Relaxed surfaces of LiTaO2 (P63/mmc)

Miller indices refer to the conventional cell with roughly a = 2.9 Å, c = 10.5 Å. A slab's termination, or an adsorbate's site, needn't be the most stable one. Unless it was free, the lattice is the bulk crystal's, which may come from another functional.

A (0001) slab (2 Li, 4 O and 2 Ta atoms), relaxed in r2SCAN with the first 4 atoms held:
8
Lattice="2.8905 0 0 -1.4452 2.5032 0 0 0 24.0908" pbc="T T F"
Ta 0 1.669 10.069
O 1.445 0.834 11.403
Li 0 0 12.688
O 0 1.669 13.972
Li 0 0 7.54
O 1.445 0.834 8.699
Ta 1.445 0.834 15.325
O 0 1.669 16.486
